Relaxed surfaces of AgReO4 (I41/a)

Miller indices refer to the conventional cell with roughly a = 5.4 Å, c = 11.8 Å. A slab's termination, or an adsorbate's site, needn't be the most stable one. Unless it was free, the lattice is the bulk crystal's, which may come from another functional.

A (112) slab with H2O added as an adsorbate (6 Ag, 2 H, 25 O and 6 Re atoms), relaxed in r2SCAN with the first 11 atoms held:
39
Lattice="6.9237 0 0 0 7.588 0 0 0 24.2665" pbc="T T F"
O 1.667 0.813 5.916
O 4.734 0.333 6.77
O 0.005 6.229 7.13
O 4.302 5.18 7.364
Re 1.765 1.109 7.581
Re 5.316 6.572 7.661
O 2.784 2.52 7.817
Ag 5.135 2.761 7.837
Ag 1.905 4.942 7.83
O 0.17 1.495 8.177
O 2.403 7.297 8.414
O 6.526 4.387 9.169
O 5.29 6.987 9.361
O 2.503 4.253 10.093
O 4.687 2.467 10.297
O 2.074 1.473 10.639
Ag 3.133 6.716 10.83
Ag 6.576 0.917 10.9
Re 3.107 2.845 10.913
Re 6.56 4.761 10.863
O 0.642 6.158 11.122
O 4.963 5.095 11.458
O 0.256 3.365 11.693
O 4.515 0.609 12.436
O 3.166 3.176 12.614
O 2.576 6.169 13.338
O 0.402 0.422 13.437
O 6.878 5.183 13.803
Ag 0.95 2.77 13.963
Ag 4.52 4.795 13.98
Re 4.502 0.964 14.146
Re 1.044 6.521 14.084
O 5.48 2.363 14.51
O 2.894 1.29 14.695
O 5.059 7.17 15.015
O 2.598 4.025 15.525
O 1.296 6.611 15.774
H 2.836 3.261 16.063
H 2.291 4.727 16.118

A (112) slab with H2O added as an adsorbate (6 Ag, 2 H, 25 O and 6 Re atoms), relaxed in r2SCAN with the first 11 atoms held:
39
Lattice="6.9237 0 0 0 7.588 0 0 0 24.2665" pbc="T T F"
O 1.667 0.813 5.916
O 4.734 0.333 6.77
O 0.005 6.229 7.13
O 4.302 5.18 7.364
Re 1.765 1.109 7.581
Re 5.316 6.572 7.661
O 2.784 2.52 7.817
Ag 5.135 2.761 7.837
Ag 1.905 4.942 7.83
O 0.17 1.495 8.177
O 2.403 7.297 8.414
O 6.551 4.367 9.181
O 5.298 6.983 9.362
O 2.512 4.268 10.085
O 4.689 2.489 10.316
O 2.064 1.493 10.615
Ag 3.123 6.721 10.825
Ag 6.567 0.906 10.917
Re 3.098 2.857 10.911
Re 6.583 4.759 10.871
O 0.688 6.137 11.126
O 4.992 5.125 11.466
O 0.264 3.382 11.742
O 4.424 0.589 12.379
O 3.127 3.198 12.613
O 0.394 0.369 13.297
O 2.571 6.111 13.639
Ag 4.524 4.833 13.926
Ag 0.893 2.808 13.995
O 6.861 5.207 13.978
Re 4.392 1.014 14.078
Re 0.988 6.588 14.198
O 5.298 2.472 14.397
O 2.77 1.255 14.608
O 5.049 7.302 14.996
O 1.051 6.953 15.866
H 0.97 1.344 16.345
O 0.712 2.279 16.306
H 6.694 2.286 16.505

A (112) slab with NH3 added as an adsorbate (6 Ag, 3 H, 1 N, 24 O and 6 Re atoms), relaxed in r2SCAN with the first 11 atoms held:
40
Lattice="6.9237 0 0 0 7.588 0 0 0 24.2665" pbc="T T F"
O 1.667 0.813 5.916
O 4.734 0.333 6.77
O 0.005 6.229 7.13
O 4.302 5.18 7.364
Re 1.765 1.109 7.581
Re 5.316 6.572 7.661
O 2.784 2.52 7.817
Ag 5.135 2.761 7.837
Ag 1.905 4.942 7.83
O 0.17 1.495 8.177
O 2.403 7.297 8.414
O 6.517 4.405 9.176
O 5.289 6.984 9.364
O 2.549 4.263 10.064
O 4.724 2.479 10.305
O 2.11 1.475 10.62
Ag 3.188 6.728 10.846
Ag 6.606 0.901 10.901
Re 3.134 2.854 10.895
Re 6.6 4.759 10.872
O 0.698 6.144 11.12
O 5.029 5.099 11.538
O 0.314 3.35 11.662
O 4.573 0.637 12.456
O 3.177 3.201 12.594
O 2.698 6.223 13.344
O 0.448 0.364 13.407
Ag 1.048 2.698 13.898
O 0.147 5.102 13.85
Ag 4.622 4.77 13.977
Re 1.157 6.511 14.091
Re 4.568 1.043 14.154
O 5.611 2.408 14.455
O 2.969 1.445 14.699
O 5.111 7.288 15.082
O 1.409 6.676 15.774
N 3.978 4.703 16.189
H 3.15 5.266 16.361
H 3.82 3.778 16.567
H 4.736 5.133 16.705

A (112) slab with NH3 added as an adsorbate (6 Ag, 3 H, 1 N, 24 O and 6 Re atoms), relaxed in r2SCAN with the first 11 atoms held:
40
Lattice="6.9237 0 0 0 7.588 0 0 0 24.2665" pbc="T T F"
O 1.667 0.813 5.916
O 4.734 0.333 6.77
O 0.005 6.229 7.13
O 4.302 5.18 7.364
Re 1.765 1.109 7.581
Re 5.316 6.572 7.661
O 2.784 2.52 7.817
Ag 5.135 2.761 7.837
Ag 1.905 4.942 7.83
O 0.17 1.495 8.177
O 2.403 7.297 8.414
O 6.567 4.367 9.18
O 5.296 6.985 9.361
O 2.515 4.255 10.097
O 4.692 2.463 10.308
O 2.071 1.48 10.63
Ag 3.132 6.725 10.837
Ag 6.566 0.921 10.924
Re 3.109 2.843 10.917
Re 6.59 4.773 10.866
O 0.672 6.173 11.102
O 4.98 5.11 11.425
O 0.277 3.393 11.734
O 4.449 0.595 12.438
O 3.155 3.176 12.622
O 0.41 0.484 13.359
O 2.534 6.115 13.507
O 6.782 5.309 13.784
Ag 4.485 4.825 13.873
Ag 0.899 2.856 13.963
Re 4.408 0.998 14.142
Re 0.975 6.606 14.125
O 5.28 2.467 14.493
O 2.784 1.204 14.683
O 5.07 7.273 15.041
O 1.076 6.747 15.823
N 1.005 3.285 16.204
H 1.112 4.256 16.48
H 1.753 2.742 16.616
H 0.13 2.95 16.59

A (112) slab with NH3 added as an adsorbate (6 Ag, 3 H, 1 N, 24 O and 6 Re atoms), relaxed in r2SCAN with the first 11 atoms held:
40
Lattice="6.9237 0 0 0 7.588 0 0 0 24.2665" pbc="T T F"
O 1.667 0.813 5.916
O 4.734 0.333 6.77
O 0.005 6.229 7.13
O 4.302 5.18 7.364
Re 1.765 1.109 7.581
Re 5.316 6.572 7.661
O 2.784 2.52 7.817
Ag 5.135 2.761 7.837
Ag 1.905 4.942 7.83
O 0.17 1.495 8.177
O 2.403 7.297 8.414
O 6.518 4.405 9.173
O 5.287 6.985 9.364
O 2.551 4.266 10.062
O 4.726 2.483 10.305
O 2.115 1.475 10.622
Ag 3.196 6.734 10.835
Ag 6.612 0.903 10.906
Re 3.136 2.858 10.895
Re 6.602 4.759 10.869
O 0.694 6.148 11.115
O 5.031 5.094 11.537
O 0.321 3.352 11.66
O 4.611 0.647 12.464
O 3.177 3.206 12.593
O 2.712 6.223 13.296
O 0.471 0.371 13.423
O 0.164 5.112 13.849
Ag 1.062 2.705 13.904
Ag 4.633 4.779 13.977
Re 1.189 6.511 14.079
Re 4.597 1.049 14.165
O 5.637 2.412 14.477
O 2.993 1.447 14.697
O 5.127 7.29 15.094
O 1.479 6.656 15.759
N 3.966 4.743 16.173
H 3.194 5.386 16.323
H 3.711 3.837 16.547
H 4.755 5.095 16.701

A (112) slab with NH3 added as an adsorbate (6 Ag, 3 H, 1 N, 24 O and 6 Re atoms), relaxed in r2SCAN with the first 11 atoms held:
40
Lattice="6.9237 0 0 0 7.588 0 0 0 24.2665" pbc="T T F"
O 1.667 0.813 5.916
O 4.734 0.333 6.77
O 0.005 6.229 7.13
O 4.302 5.18 7.364
Re 1.765 1.109 7.581
Re 5.316 6.572 7.661
O 2.784 2.52 7.817
Ag 5.135 2.761 7.837
Ag 1.905 4.942 7.83
O 0.17 1.495 8.177
O 2.403 7.297 8.414
O 6.568 4.363 9.179
O 5.295 6.982 9.361
O 2.518 4.25 10.097
O 4.691 2.458 10.309
O 2.068 1.474 10.626
Ag 3.133 6.72 10.835
Ag 6.565 0.912 10.93
Re 3.108 2.837 10.915
Re 6.59 4.765 10.866
O 0.673 6.164 11.101
O 4.979 5.101 11.424
O 0.278 3.383 11.73
O 4.454 0.585 12.439
O 3.152 3.164 12.621
O 0.42 0.47 13.368
O 2.536 6.097 13.506
O 6.777 5.295 13.768
Ag 4.488 4.811 13.875
Ag 0.92 2.84 13.962
Re 4.415 0.981 14.145
Re 0.975 6.584 14.123
O 5.291 2.449 14.496
O 2.791 1.188 14.687
O 5.074 7.252 15.038
O 1.071 6.702 15.825
N 1.014 3.383 16.185
H 1.139 4.363 16.418
H 1.735 2.84 16.642
H 0.12 3.089 16.561

A (112) slab (6 Ag, 24 O and 6 Re atoms), relaxed in r2SCAN with the first 11 atoms held:
36
Lattice="6.9237 0 0 0 7.588 0 0 0 24.2665" pbc="T T F"
O 1.667 0.813 5.916
O 4.734 0.333 6.77
O 0.005 6.229 7.13
O 4.302 5.18 7.364
Re 1.765 1.109 7.581
Re 5.316 6.572 7.661
O 2.784 2.52 7.817
Ag 5.135 2.761 7.837
Ag 1.905 4.942 7.83
O 0.17 1.495 8.177
O 2.403 7.297 8.414
O 6.542 4.377 9.157
O 5.299 6.984 9.362
O 2.514 4.248 10.083
O 4.697 2.476 10.315
O 2.076 1.478 10.642
Ag 3.123 6.71 10.84
Ag 6.566 0.878 10.932
Re 3.11 2.848 10.919
Re 6.578 4.74 10.854
O 0.689 6.109 11.134
O 4.991 5.111 11.456
O 0.249 3.338 11.691
O 4.396 0.601 12.411
O 3.15 3.211 12.616
O 0.357 0.287 13.362
O 2.594 6.092 13.588
Ag 0.859 2.642 13.942
Ag 4.554 4.825 13.935
O 6.906 5.063 13.957
Re 4.374 1.01 14.113
Re 1.001 6.476 14.19
O 5.387 2.401 14.415
O 2.759 1.353 14.637
O 4.951 7.245 15.003
O 1.105 6.77 15.856
